Relaxed surfaces of AgAl2AsSe2 (I-4m2)

Miller indices refer to the conventional cell with roughly a = 4.0 Å, c = 18.2 Å. A slab's termination, or an adsorbate's site, needn't be the most stable one. Unless it was free, the lattice is the bulk crystal's, which may come from another functional.

A (001) slab (4 Ag, 8 Al, 4 As and 8 Se atoms), relaxed in r2SCAN+rVV10:
24
Lattice="5.602 0 0 0 5.602 0 0 0 32.6055" pbc="T T F"
Ag 0 0 8.432
Se 3.937 1.665 8.905
Se 1.665 3.937 8.905
Al 2.801 0 10.315
Al 0 2.801 10.315
As 1.372 1.372 11.751
As 4.23 4.23 11.751
Al 2.801 2.801 13.135
Al 0 0 13.209
Se 4.187 1.415 14.561
Se 1.415 4.187 14.561
Ag 2.801 0 16.303
Ag 0 2.801 16.303
Se 1.386 1.386 18.045
Se 4.216 4.216 18.045
Al 2.801 2.801 19.397
Al 0 0 19.471
As 4.173 1.429 20.855
As 1.429 4.173 20.855
Al 2.801 0 22.29
Al 0 2.801 22.29
Se 1.136 1.136 23.701
Se 4.466 4.466 23.701
Ag 2.801 2.801 24.174

A (001) slab (2 Ag, 4 Al, 2 As and 4 Se atoms), relaxed in r2SCAN+rVV10 with the first 5 atoms held:
12
Lattice="3.9612 0 0 0 3.9612 0 0 0 30.8642" pbc="T T F"
Se 0 1.981 12.82
Ag 0 0 14.561
Se 1.981 0 16.303
Al 1.981 1.981 17.692
As 0 1.981 19.113
Se 0 1.981 7.161
Al 0 0 8.524
As 1.981 0 10.003
Al 1.981 1.981 11.4
Al 0 0 20.52
Se 1.981 0 21.951
Ag 1.981 1.981 23.653
